Relaxed structures from a DFT study of these cases:
- a 2-atom Pd cluster on bare monoclinic HfO2(-111)
- a single Pd adatom on bare monoclinic HfO2(-111)
- a 3-atom Pd cluster on bare monoclinic HfO2(-111)
- a 4-atom Pd cluster on bare monoclinic HfO2(-111)
- a 5-atom Pd cluster on bare monoclinic HfO2(-111)
- a 6-atom Pd cluster on bare monoclinic HfO2(-111)

They can include metastable forms and reference structures, such as a clean host or a free molecule. Learned potentials proposed many of the starting structures, and made any amorphous part.

A slab (Hf36O72Pd), relaxed in r2SCAN+rVV10 with the first 36 atoms held:
109
Lattice="11.8704 0 0 -4.9449 11.0328 0 0 0 27.3" pbc="T T F"
O 7.924 3.174 2
O 2.319 6.852 2
O -3.286 10.529 2
O 10.59 0.416 2.448
O 4.985 4.093 2.448
O -0.62 7.771 2.448
O 4.385 0.5 2.553
O -1.22 4.177 2.553
O 5.045 7.855 2.553
O 8.164 0.628 2.949
Hf 9.442 2.306 2.904
O 2.559 4.306 2.949
Hf 3.837 5.984 2.904
O -3.046 7.983 2.949
Hf -1.768 9.662 2.904
O 1.771 1.988 3.136
O 8.036 5.665 3.136
O 2.431 9.343 3.136
Hf 3.79 2.556 3.16
Hf -1.815 6.234 3.16
Hf 4.451 9.911 3.16
Hf 6.25 0.095 3.445
Hf 0.579 0.316 3.425
Hf 0.645 3.772 3.445
Hf 6.844 3.994 3.425
Hf 6.91 7.45 3.445
Hf 1.239 7.671 3.425
O 5.826 2.098 3.943
O 0.221 5.776 3.943
O 6.486 9.454 3.943
O -0.571 2.208 4.154
O 5.695 5.886 4.154
O 0.09 9.564 4.154
O 8.513 3.06 4.492
O 2.908 6.738 4.492
O -2.697 10.416 4.492
O 3.729 2.876 5.139
O -1.868 6.547 5.129
O 4.384 10.233 5.13
O 6.629 0.181 5.497
O 1.032 3.849 5.505
O 7.286 7.522 5.495
O 0.227 0.267 5.724
O 6.487 3.938 5.727
O 0.89 7.615 5.733
Hf 5.479 2.024 6.035
Hf -0.119 5.7 6.041
Hf 6.147 9.382 6.037
O 4.22 0.426 6.244
O -1.385 4.102 6.228
Hf -0.289 2.234 6.277
Hf 5.973 5.911 6.283
O 4.884 7.781 6.259
Hf 0.378 9.594 6.28
Hf 8.535 3.532 6.49
O 4.021 5.346 6.548
Hf 2.93 7.207 6.502
O -1.563 9.028 6.55
Hf -2.678 10.875 6.51
O 9.627 1.683 6.55
Hf 8.366 0.082 6.739
Hf -2.831 7.445 6.72
Hf 2.765 3.746 6.755
O 8.014 5.512 7.049
O 1.765 1.824 7.067
O 2.418 9.193 7.053
O -3.99 9.279 7.249
O 7.211 1.921 7.284
O 1.616 5.593 7.292
O -1.07 6.579 7.64
O 5.171 10.311 7.609
O 4.531 2.918 7.651
O -0.281 2.641 8.302
O 5.949 6.243 8.331
O 0.369 10.008 8.312
O 8.792 3.567 8.614
O 3.211 7.236 8.635
O -2.403 10.88 8.658
O -3.163 7.334 8.757
O 3.072 11.026 8.839
O 2.423 3.664 8.852
Hf 7.595 2.008 9.339
Hf 7.686 5.441 9.321
Hf 1.992 5.67 9.347
Hf 1.394 1.744 9.367
Hf 2.043 9.126 9.369
Hf -3.654 9.326 9.376
O 6.238 8.786 9.537
Hf 4.455 3.216 9.628
Hf -1.155 6.869 9.633
Hf 5.092 10.556 9.59
O 0.19 0.072 9.734
O 0.874 7.445 9.702
O 5.671 1.461 9.777
O 6.491 3.795 9.766
O 0.077 5.121 9.8
Hf -1.199 3.433 9.881
Hf 5.044 7.144 9.872
Hf -0.545 10.823 9.888
O 9.451 1.606 10.226
O 3.263 1.677 10.342
O -2.339 5.294 10.321
O 3.866 5.274 10.255
O -1.727 8.922 10.31
O 3.913 9.026 10.359
O 0.329 2.597 10.789
O 6.7 6.436 10.814
O 0.986 9.978 10.794
Pd -3.415 7.75 11.41

A slab (Hf36O72Pd), relaxed in r2SCAN+rVV10 with the first 36 atoms held:
109
Lattice="11.8704 0 0 -4.9449 11.0328 0 0 0 27.3" pbc="T T F"
O 7.924 3.174 2
O 2.319 6.852 2
O -3.286 10.529 2
O 10.59 0.416 2.448
O 4.985 4.093 2.448
O -0.62 7.771 2.448
O 4.385 0.5 2.553
O -1.22 4.177 2.553
O 5.045 7.855 2.553
O 8.164 0.628 2.949
Hf 9.442 2.306 2.904
O 2.559 4.306 2.949
Hf 3.837 5.984 2.904
O -3.046 7.983 2.949
Hf -1.768 9.662 2.904
O 1.771 1.988 3.136
O 8.036 5.665 3.136
O 2.431 9.343 3.136
Hf 3.79 2.556 3.16
Hf -1.815 6.234 3.16
Hf 4.451 9.911 3.16
Hf 6.25 0.095 3.445
Hf 0.579 0.316 3.425
Hf 0.645 3.772 3.445
Hf 6.844 3.994 3.425
Hf 6.91 7.45 3.445
Hf 1.239 7.671 3.425
O 5.826 2.098 3.943
O 0.221 5.776 3.943
O 6.486 9.454 3.943
O -0.571 2.208 4.154
O 5.695 5.886 4.154
O 0.09 9.564 4.154
O 8.513 3.06 4.492
O 2.908 6.738 4.492
O -2.697 10.416 4.492
O 3.735 2.893 5.133
O -1.867 6.574 5.128
O 4.397 10.245 5.131
O 6.636 0.177 5.498
O 1.031 3.855 5.5
O 7.292 7.537 5.498
O 0.229 0.265 5.732
O 6.491 3.941 5.734
O 0.887 7.618 5.735
Hf 5.486 2.025 6.028
Hf -0.116 5.702 6.035
Hf 6.145 9.381 6.032
O 4.219 0.427 6.198
O -1.387 4.106 6.198
O 4.879 7.784 6.219
Hf -0.288 2.241 6.275
Hf 5.977 5.919 6.285
Hf 0.373 9.592 6.277
Hf 8.539 3.542 6.497
Hf 2.932 7.204 6.508
Hf -2.668 10.896 6.497
O 9.638 1.673 6.574
O 4.033 5.345 6.574
O -1.569 9.027 6.583
Hf 8.371 0.078 6.738
Hf -2.842 7.429 6.736
Hf 2.762 3.759 6.752
O 8.023 5.519 7.041
O 1.758 1.84 7.052
O 2.425 9.186 7.051
O 7.221 1.924 7.274
O 1.613 5.601 7.279
O -3.989 9.28 7.273
O 4.515 2.876 7.641
O -1.113 6.547 7.634
O 5.179 10.252 7.64
O -0.264 2.715 8.286
O 5.991 6.361 8.3
O 0.41 10.08 8.283
O 8.82 3.571 8.619
O 3.236 7.232 8.643
O -2.384 10.924 8.619
O 8.035 0.009 8.825
O 2.435 3.688 8.845
O -3.186 7.362 8.83
Hf 7.615 2.007 9.326
Hf 2.074 9.133 9.344
Hf -3.6 9.37 9.322
Hf 1.407 1.795 9.352
Hf 7.651 5.465 9.359
Hf 1.986 5.696 9.376
Hf 4.482 3.166 9.611
Hf -1.163 6.903 9.6
O 0.841 7.486 9.55
Hf 5.125 10.61 9.606
O 0.227 0.123 9.653
O 6.491 3.772 9.676
O 5.703 1.445 9.822
O 0.071 5.161 9.818
O 6.352 8.848 9.813
Hf -1.197 3.482 9.87
Hf 5.082 7.209 9.896
Hf -0.53 10.803 9.874
O 9.474 1.612 10.229
O 3.937 5.179 10.237
O -1.744 8.957 10.226
O 3.272 1.658 10.333
O -2.347 5.362 10.327
O 3.936 9.094 10.329
O 0.329 2.624 10.778
O 6.601 6.311 10.79
O 0.987 9.931 10.783
Pd 3.208 6.282 11.796

A slab (Hf36O72Pd), relaxed in r2SCAN+rVV10 with the first 36 atoms held:
109
Lattice="11.8704 0 0 -4.9449 11.0328 0 0 0 27.3" pbc="T T F"
O 7.924 3.174 2
O 2.319 6.852 2
O -3.286 10.529 2
O 10.59 0.416 2.448
O 4.985 4.093 2.448
O -0.62 7.771 2.448
O 4.385 0.5 2.553
O -1.22 4.177 2.553
O 5.045 7.855 2.553
O 8.164 0.628 2.949
Hf 9.442 2.306 2.904
O 2.559 4.306 2.949
Hf 3.837 5.984 2.904
O -3.046 7.983 2.949
Hf -1.768 9.662 2.904
O 1.771 1.988 3.136
O 8.036 5.665 3.136
O 2.431 9.343 3.136
Hf 3.79 2.556 3.16
Hf -1.815 6.234 3.16
Hf 4.451 9.911 3.16
Hf 6.25 0.095 3.445
Hf 0.579 0.316 3.425
Hf 0.645 3.772 3.445
Hf 6.844 3.994 3.425
Hf 6.91 7.45 3.445
Hf 1.239 7.671 3.425
O 5.826 2.098 3.943
O 0.221 5.776 3.943
O 6.486 9.454 3.943
O -0.571 2.208 4.154
O 5.695 5.886 4.154
O 0.09 9.564 4.154
O 8.513 3.06 4.492
O 2.908 6.738 4.492
O -2.697 10.416 4.492
O 3.725 2.882 5.128
O -1.875 6.558 5.137
O 4.399 10.23 5.127
O 6.627 0.168 5.495
O 1.025 3.858 5.496
O 7.298 7.528 5.504
O 0.231 0.261 5.734
O 6.492 3.946 5.726
O 0.883 7.616 5.728
Hf 5.488 2.026 6.034
Hf -0.125 5.7 6.034
Hf 6.147 9.377 6.04
O 4.223 0.428 6.249
O -1.386 4.107 6.232
O 4.879 7.783 6.217
Hf -0.282 2.238 6.279
Hf 5.976 5.911 6.275
Hf 0.369 9.588 6.28
Hf 8.534 3.526 6.509
Hf 2.931 7.216 6.49
Hf -2.673 10.89 6.502
O 9.65 1.672 6.556
O 4.025 5.359 6.556
O -1.582 9.022 6.552
Hf 8.38 0.093 6.717
Hf 2.761 3.761 6.737
Hf -2.84 7.427 6.752
O 2.409 9.189 7.048
O 1.758 1.838 7.052
O 8.03 5.503 7.064
O 7.223 1.925 7.246
O 1.608 5.598 7.281
O -3.986 9.272 7.29
O 4.511 2.946 7.611
O 5.194 10.248 7.641
O -1.075 6.588 7.652
O -0.283 2.677 8.304
O 5.992 6.341 8.295
O 0.351 9.94 8.325
O 3.191 7.248 8.61
O -2.387 10.918 8.634
O 8.814 3.532 8.654
O 2.417 3.676 8.836
O -3.179 7.347 8.847
O 3.107 11.018 8.752
Hf 1.995 5.689 9.334
Hf 2.088 9.121 9.316
Hf -3.609 9.35 9.343
Hf 1.391 1.776 9.366
Hf 7.564 1.977 9.371
Hf 7.668 5.429 9.363
O 5.587 1.44 9.559
Hf 4.437 3.207 9.588
Hf -1.146 6.899 9.626
Hf 5.116 10.552 9.631
O 0.217 0.099 9.677
O 6.461 3.76 9.714
O 0.889 7.481 9.746
O 0.074 5.146 9.794
O 6.352 8.808 9.819
Hf -1.197 3.473 9.885
Hf 5.073 7.116 9.879
Hf -0.553 10.825 9.869
O 3.851 5.29 10.223
O 9.486 1.576 10.307
O -2.339 5.36 10.336
O -1.733 8.955 10.251
O 3.932 8.973 10.313
O 3.255 1.676 10.354
O 0.331 2.621 10.79
O 6.599 6.274 10.786
O 1.102 10.113 10.812
Pd 7.815 0.385 11.39

A slab (Hf36O72Pd), relaxed in PBEsol with the first 36 atoms held:
109
Lattice="11.8704 0 0 -4.9449 11.0328 0 0 0 27.3" pbc="T T F"
O 7.924 3.174 2
O 2.319 6.852 2
O -3.286 10.529 2
O 10.59 0.416 2.448
O 4.985 4.093 2.448
O -0.62 7.771 2.448
O 4.385 0.5 2.553
O -1.22 4.177 2.553
O 5.045 7.855 2.553
O 8.164 0.628 2.949
Hf 9.442 2.306 2.904
O 2.559 4.306 2.949
Hf 3.837 5.984 2.904
O -3.046 7.983 2.949
Hf -1.768 9.662 2.904
O 1.771 1.988 3.136
O 8.036 5.665 3.136
O 2.431 9.343 3.136
Hf 3.79 2.556 3.16
Hf -1.815 6.234 3.16
Hf 4.451 9.911 3.16
Hf 6.25 0.095 3.445
Hf 0.579 0.316 3.425
Hf 0.645 3.772 3.445
Hf 6.844 3.994 3.425
Hf 6.91 7.45 3.445
Hf 1.239 7.671 3.425
O 5.826 2.098 3.943
O 0.221 5.776 3.943
O 6.486 9.454 3.943
O -0.571 2.208 4.154
O 5.695 5.886 4.154
O 0.09 9.564 4.154
O 8.513 3.06 4.492
O 2.908 6.738 4.492
O -2.697 10.416 4.492
O 3.724 2.882 5.127
O -1.875 6.559 5.136
O 4.4 10.225 5.125
O 6.623 0.169 5.493
O 1.024 3.86 5.494
O 7.296 7.529 5.503
O 0.232 0.26 5.73
O 6.493 3.945 5.722
O 0.884 7.616 5.724
Hf 5.484 2.022 6.027
Hf -0.129 5.696 6.027
Hf 6.144 9.372 6.035
O 4.218 0.426 6.241
O -1.39 4.105 6.224
O 4.874 7.78 6.209
Hf -0.279 2.241 6.275
Hf 5.979 5.914 6.271
Hf 0.371 9.591 6.278
Hf 8.529 3.524 6.508
Hf 2.925 7.214 6.49
Hf -2.679 10.887 6.502
O 9.653 1.675 6.56
O 4.027 5.359 6.562
O -1.579 9.024 6.56
Hf 8.383 0.098 6.712
Hf 2.761 3.764 6.74
Hf -2.839 7.429 6.755
O 2.402 9.189 7.049
O 1.753 1.838 7.053
O 8.026 5.502 7.063
O 7.222 1.924 7.24
O 1.608 5.597 7.278
O -3.985 9.269 7.287
O 4.504 2.934 7.607
O -1.077 6.584 7.647
O 5.191 10.243 7.634
O -0.287 2.69 8.301
O 6 6.359 8.287
O 0.354 9.964 8.322
O 3.187 7.252 8.609
O -2.389 10.92 8.634
O 8.816 3.529 8.652
O 3.11 11.019 8.735
O 2.413 3.679 8.834
O -3.179 7.348 8.845
Hf 1.995 5.694 9.33
Hf 2.09 9.125 9.311
Hf -3.606 9.352 9.339
Hf 1.386 1.774 9.358
Hf 7.562 1.978 9.363
Hf 7.668 5.425 9.354
O 5.586 1.448 9.579
Hf 4.431 3.208 9.581
Hf -1.148 6.899 9.618
Hf 5.111 10.546 9.628
O 0.211 0.098 9.659
O 6.456 3.762 9.692
O 0.885 7.487 9.733
O 0.076 5.15 9.815
O 6.357 8.81 9.838
Hf -1.197 3.475 9.885
Hf 5.078 7.112 9.872
Hf -0.554 10.828 9.87
O 3.85 5.291 10.215
O -1.732 8.955 10.245
O 9.46 1.568 10.326
O 3.251 1.676 10.341
O -2.338 5.362 10.325
O 3.937 8.962 10.299
O 0.319 2.604 10.786
O 6.598 6.263 10.779
O 1.106 10.117 10.817
Pd 7.824 0.33 11.334

A slab (Hf36O72Pd), relaxed in rev-vdW-DF2 with the first 36 atoms held:
109
Lattice="11.8704 0 0 -4.9449 11.0328 0 0 0 27.3" pbc="T T F"
O 7.924 3.174 2
O 2.319 6.852 2
O -3.286 10.529 2
O 10.59 0.416 2.448
O 4.985 4.093 2.448
O -0.62 7.771 2.448
O 4.385 0.5 2.553
O -1.22 4.177 2.553
O 5.045 7.855 2.553
O 8.164 0.628 2.949
Hf 9.442 2.306 2.904
O 2.559 4.306 2.949
Hf 3.837 5.984 2.904
O -3.046 7.983 2.949
Hf -1.768 9.662 2.904
O 1.771 1.988 3.136
O 8.036 5.665 3.136
O 2.431 9.343 3.136
Hf 3.79 2.556 3.16
Hf -1.815 6.234 3.16
Hf 4.451 9.911 3.16
Hf 6.25 0.095 3.445
Hf 0.579 0.316 3.425
Hf 0.645 3.772 3.445
Hf 6.844 3.994 3.425
Hf 6.91 7.45 3.445
Hf 1.239 7.671 3.425
O 5.826 2.098 3.943
O 0.221 5.776 3.943
O 6.486 9.454 3.943
O -0.571 2.208 4.154
O 5.695 5.886 4.154
O 0.09 9.564 4.154
O 8.513 3.06 4.492
O 2.908 6.738 4.492
O -2.697 10.416 4.492
O 3.72 2.881 5.141
O 4.394 10.228 5.141
O -1.88 6.557 5.151
O 6.629 0.169 5.507
O 1.027 3.861 5.508
O 7.3 7.531 5.517
O 6.49 3.943 5.742
O 0.88 7.613 5.745
O 0.228 0.257 5.752
Hf 5.485 2.024 6.049
Hf -0.128 5.699 6.049
Hf 6.144 9.376 6.056
O 4.873 7.779 6.236
O 4.218 0.424 6.269
Hf -0.28 2.24 6.301
O -1.391 4.103 6.252
Hf 5.979 5.913 6.298
Hf 0.371 9.59 6.303
Hf 8.525 3.518 6.53
Hf 2.922 7.207 6.51
Hf -2.682 10.881 6.523
O 9.649 1.667 6.578
O 4.024 5.354 6.576
O -1.583 9.017 6.573
Hf 8.379 0.086 6.748
Hf 2.76 3.754 6.767
Hf -2.841 7.419 6.784
O 1.754 1.834 7.08
O 8.025 5.498 7.093
O 2.404 9.186 7.078
O 7.215 1.917 7.282
O 1.601 5.59 7.317
O -3.994 9.262 7.327
O 4.513 2.939 7.646
O -1.072 6.579 7.691
O 5.195 10.236 7.679
O -0.292 2.67 8.347
O 5.983 6.332 8.337
O 0.341 9.931 8.368
O 3.188 7.244 8.644
O 8.812 3.526 8.69
O -2.389 10.915 8.67
O 3.105 11.008 8.793
O 2.413 3.667 8.879
O -3.182 7.337 8.891
Hf 1.384 1.769 9.419
Hf 7.56 1.968 9.421
Hf 7.662 5.42 9.415
Hf 1.991 5.683 9.383
Hf 2.084 9.116 9.367
Hf -3.613 9.344 9.392
O 5.58 1.426 9.602
Hf 4.43 3.195 9.638
O 0.209 0.091 9.733
Hf -1.152 6.889 9.678
Hf 5.106 10.539 9.687
O 6.455 3.75 9.776
O 0.884 7.476 9.807
Hf -1.206 3.462 9.944
O 0.07 5.136 9.853
Hf 5.065 7.101 9.938
O 6.349 8.797 9.882
Hf -0.564 10.813 9.929
O 3.84 5.282 10.291
O -1.744 8.948 10.319
O 9.475 1.571 10.377
O 3.249 1.665 10.423
O -2.346 5.349 10.404
O 3.925 8.954 10.378
O 0.327 2.608 10.856
O 6.598 6.26 10.851
O 1.099 10.106 10.88
Pd 7.81 0.369 11.466

A slab (Hf36O72Pd2), relaxed in r2SCAN+rVV10 with the first 36 atoms held:
110
Lattice="11.8704 0 0 -4.9449 11.0328 0 0 0 27.3" pbc="T T F"
O 7.924 3.174 2
O 2.319 6.852 2
O -3.286 10.529 2
O 10.59 0.416 2.448
O 4.985 4.093 2.448
O -0.62 7.771 2.448
O 4.385 0.5 2.553
O -1.22 4.177 2.553
O 5.045 7.855 2.553
O 8.164 0.628 2.949
Hf 9.442 2.306 2.904
O 2.559 4.306 2.949
Hf 3.837 5.984 2.904
O -3.046 7.983 2.949
Hf -1.768 9.662 2.904
O 1.771 1.988 3.136
O 8.036 5.665 3.136
O 2.431 9.343 3.136
Hf 3.79 2.556 3.16
Hf -1.815 6.234 3.16
Hf 4.451 9.911 3.16
Hf 6.25 0.095 3.445
Hf 0.579 0.316 3.425
Hf 0.645 3.772 3.445
Hf 6.844 3.994 3.425
Hf 6.91 7.45 3.445
Hf 1.239 7.671 3.425
O 5.826 2.098 3.943
O 0.221 5.776 3.943
O 6.486 9.454 3.943
O -0.571 2.208 4.154
O 5.695 5.886 4.154
O 0.09 9.564 4.154
O 8.513 3.06 4.492
O 2.908 6.738 4.492
O -2.697 10.416 4.492
O 3.724 2.877 5.128
O -1.875 6.551 5.137
O 4.395 10.235 5.132
O 6.63 0.166 5.498
O 1.021 3.86 5.495
O 7.298 7.523 5.503
O 0.229 0.26 5.732
O 6.493 3.941 5.727
O 0.886 7.617 5.726
Hf 5.491 2.026 6.042
Hf -0.127 5.699 6.033
Hf 6.147 9.376 6.03
O 4.883 7.779 6.226
O 4.226 0.425 6.261
Hf -0.281 2.241 6.281
O -1.39 4.105 6.25
Hf 5.976 5.908 6.278
Hf 0.369 9.588 6.282
Hf 8.528 3.509 6.521
O 4.02 5.365 6.545
Hf 2.932 7.213 6.487
O -1.587 9.023 6.541
Hf -2.675 10.887 6.496
O 9.652 1.67 6.568
Hf 8.373 0.094 6.739
Hf 2.759 3.761 6.734
Hf -2.84 7.423 6.749
O 1.764 1.837 7.047
O 8.032 5.495 7.069
O 2.415 9.194 7.058
O 7.225 1.918 7.262
O 1.607 5.603 7.28
O -3.991 9.273 7.283
O 4.51 2.974 7.595
O -1.069 6.602 7.647
O 5.192 10.241 7.633
O -0.255 2.691 8.299
O 5.981 6.3 8.307
O 0.336 9.892 8.327
O 3.192 7.249 8.61
O -2.394 10.914 8.626
O 8.793 3.529 8.689
O 2.415 3.674 8.838
O -3.185 7.343 8.838
O 3.105 11.005 8.799
Hf 2.001 5.693 9.333
Hf 2.083 9.117 9.323
Hf -3.607 9.342 9.335
O 5.556 1.414 9.441
Hf 1.369 1.778 9.374
Hf 7.544 1.952 9.442
Hf 7.662 5.412 9.366
Hf 4.431 3.195 9.577
Hf -1.143 6.922 9.618
Hf 5.131 10.49 9.609
O 0.226 0.075 9.706
O 6.44 3.74 9.737
O 0.081 5.165 9.775
O 0.899 7.478 9.775
O 6.355 8.77 9.785
Hf -0.583 10.832 9.845
Hf -1.196 3.535 9.863
Hf 5.065 7.09 9.89
O 9.644 1.522 10.104
O 3.846 5.286 10.231
O -1.745 8.954 10.249
O -2.331 5.396 10.33
O 3.927 8.963 10.333
O 3.25 1.672 10.358
O 0.315 2.639 10.798
O 6.597 6.26 10.795
O 1.045 10.098 10.807
Pd 7.362 0.523 11.601
Pd 9.461 1.964 12.037

A slab (Hf36O72Pd2), relaxed in r2SCAN+rVV10 with the first 36 atoms held:
110
Lattice="11.8704 0 0 -4.9449 11.0328 0 0 0 27.3" pbc="T T F"
O 7.924 3.174 2
O 2.319 6.852 2
O -3.286 10.529 2
O 10.59 0.416 2.448
O 4.985 4.093 2.448
O -0.62 7.771 2.448
O 4.385 0.5 2.553
O -1.22 4.177 2.553
O 5.045 7.855 2.553
O 8.164 0.628 2.949
Hf 9.442 2.306 2.904
O 2.559 4.306 2.949
Hf 3.837 5.984 2.904
O -3.046 7.983 2.949
Hf -1.768 9.662 2.904
O 1.771 1.988 3.136
O 8.036 5.665 3.136
O 2.431 9.343 3.136
Hf 3.79 2.556 3.16
Hf -1.815 6.234 3.16
Hf 4.451 9.911 3.16
Hf 6.25 0.095 3.445
Hf 0.579 0.316 3.425
Hf 0.645 3.772 3.445
Hf 6.844 3.994 3.425
Hf 6.91 7.45 3.445
Hf 1.239 7.671 3.425
O 5.826 2.098 3.943
O 0.221 5.776 3.943
O 6.486 9.454 3.943
O -0.571 2.208 4.154
O 5.695 5.886 4.154
O 0.09 9.564 4.154
O 8.513 3.06 4.492
O 2.908 6.738 4.492
O -2.697 10.416 4.492
O 3.744 2.924 5.119
O -1.856 6.594 5.13
O 4.403 10.267 5.134
O 6.64 0.167 5.497
O 1.033 3.867 5.498
O 7.299 7.545 5.496
O 0.228 0.265 5.736
O 6.492 3.948 5.722
O 0.898 7.633 5.731
Hf 5.489 2.031 6.044
Hf -0.117 5.706 6.03
Hf 6.143 9.384 6.032
O 4.867 7.788 6.149
O 4.213 0.422 6.156
O -1.392 4.116 6.177
Hf -0.284 2.255 6.277
Hf 5.981 5.921 6.285
Hf 0.373 9.607 6.27
Hf 8.53 3.537 6.489
Hf 2.941 7.234 6.494
Hf -2.67 10.903 6.488
O 9.662 1.68 6.603
O 4.055 5.36 6.645
O -1.568 9.037 6.59
Hf 8.374 0.094 6.749
Hf 2.775 3.749 6.739
Hf -2.836 7.446 6.734
O 1.754 1.845 7.039
O 8.044 5.532 7.017
O 2.414 9.211 7.076
O 7.251 1.909 7.235
O 1.623 5.626 7.273
O -3.995 9.278 7.282
O 4.414 2.77 7.614
O -1.086 6.565 7.647
O 5.171 10.215 7.664
O -0.212 2.794 8.277
O 6.085 6.601 8.256
O 0.398 10.119 8.288
O 8.905 3.618 8.619
O 3.249 7.299 8.624
O -2.389 10.932 8.607
O 2.449 3.726 8.846
O -3.161 7.37 8.84
O 8.051 0.065 8.851
O 6.398 3.888 8.884
Hf 1.442 1.815 9.329
Hf 7.672 2.103 9.337
Hf 7.712 5.442 9.254
Hf 2.01 5.731 9.314
Hf 2.087 9.199 9.341
Hf -3.619 9.367 9.327
O 0.227 0.134 9.585
Hf 4.501 3.322 9.594
Hf -1.129 6.924 9.611
O 0.892 7.537 9.631
Hf 5.139 10.619 9.625
O 5.715 1.524 9.752
Hf 5.08 7.168 9.847
Hf -0.605 10.833 9.845
Hf -1.144 3.504 9.883
O 0.119 5.207 9.867
O 6.394 8.831 9.979
O 9.575 1.625 10.181
O 3.865 5.357 10.202
O -1.736 9.005 10.23
O 3.31 1.687 10.282
O -2.313 5.395 10.31
O 3.935 9.074 10.324
O 0.38 2.623 10.773
O 6.512 6.036 10.766
O 1.001 10.068 10.801
Pd 6.527 3.855 11.451
Pd 6.409 1.252 11.641

A slab (Hf36O72Pd2), relaxed in r2SCAN+rVV10 with the first 36 atoms held:
110
Lattice="11.8704 0 0 -4.9449 11.0328 0 0 0 27.3" pbc="T T F"
O 7.924 3.174 2
O 2.319 6.852 2
O -3.286 10.529 2
O 10.59 0.416 2.448
O 4.985 4.093 2.448
O -0.62 7.771 2.448
O 4.385 0.5 2.553
O -1.22 4.177 2.553
O 5.045 7.855 2.553
O 8.164 0.628 2.949
Hf 9.442 2.306 2.904
O 2.559 4.306 2.949
Hf 3.837 5.984 2.904
O -3.046 7.983 2.949
Hf -1.768 9.662 2.904
O 1.771 1.988 3.136
O 8.036 5.665 3.136
O 2.431 9.343 3.136
Hf 3.79 2.556 3.16
Hf -1.815 6.234 3.16
Hf 4.451 9.911 3.16
Hf 6.25 0.095 3.445
Hf 0.579 0.316 3.425
Hf 0.645 3.772 3.445
Hf 6.844 3.994 3.425
Hf 6.91 7.45 3.445
Hf 1.239 7.671 3.425
O 5.826 2.098 3.943
O 0.221 5.776 3.943
O 6.486 9.454 3.943
O -0.571 2.208 4.154
O 5.695 5.886 4.154
O 0.09 9.564 4.154
O 8.513 3.06 4.492
O 2.908 6.738 4.492
O -2.697 10.416 4.492
O 3.734 2.903 5.122
O -1.865 6.57 5.132
O 4.4 10.261 5.132
O 6.636 0.167 5.5
O 1.031 3.863 5.495
O 7.301 7.537 5.495
O 0.227 0.262 5.735
O 6.49 3.948 5.732
O 0.894 7.622 5.732
Hf 5.49 2.028 6.047
Hf -0.118 5.698 6.032
Hf 6.142 9.381 6.033
O 4.221 0.423 6.213
O -1.39 4.11 6.202
O 4.868 7.789 6.162
Hf -0.281 2.245 6.276
Hf 5.978 5.921 6.275
Hf 0.375 9.593 6.276
Hf 8.533 3.524 6.5
Hf 2.937 7.227 6.493
Hf -2.672 10.895 6.492
O 9.66 1.672 6.591
O 4.044 5.363 6.606
O -1.578 9.026 6.552
Hf 8.371 0.093 6.747
Hf 2.771 3.755 6.739
Hf -2.833 7.441 6.732
O 1.76 1.838 7.041
O 8.037 5.512 7.039
O 2.424 9.202 7.062
O 7.242 1.922 7.246
O 1.619 5.609 7.281
O -3.995 9.27 7.283
O 4.456 2.864 7.609
O -1.073 6.58 7.647
O 5.176 10.223 7.654
O -0.238 2.745 8.284
O 6.055 6.517 8.26
O 0.359 9.964 8.305
O 8.859 3.587 8.645
O 3.228 7.272 8.621
O -2.387 10.909 8.608
O 8.036 0.019 8.837
O 2.43 3.688 8.849
O -3.163 7.357 8.832
O 6.402 3.842 9.224
Hf 1.407 1.785 9.344
Hf 7.731 5.46 9.277
Hf 2.009 5.704 9.328
Hf 2.087 9.15 9.343
Hf -3.614 9.349 9.332
Hf 7.649 2.024 9.383
O 5.63 1.432 9.546
O 0.225 0.107 9.606
Hf 4.427 3.228 9.61
Hf -1.118 6.91 9.617
Hf 5.133 10.586 9.621
O 0.905 7.491 9.717
O 0.104 5.167 9.827
Hf -0.598 10.806 9.843
Hf -1.169 3.478 9.879
Hf 5.082 7.143 9.857
O 6.383 8.811 9.923
O 9.58 1.576 10.163
O 3.863 5.314 10.211
O -1.744 8.966 10.24
O 3.262 1.65 10.326
O -2.314 5.391 10.324
O 3.933 9.04 10.327
O 0.354 2.608 10.779
O 6.561 6.132 10.768
O 1.02 10.056 10.805
Pd 6.592 3.794 11.437
Pd 6.402 1.156 11.576
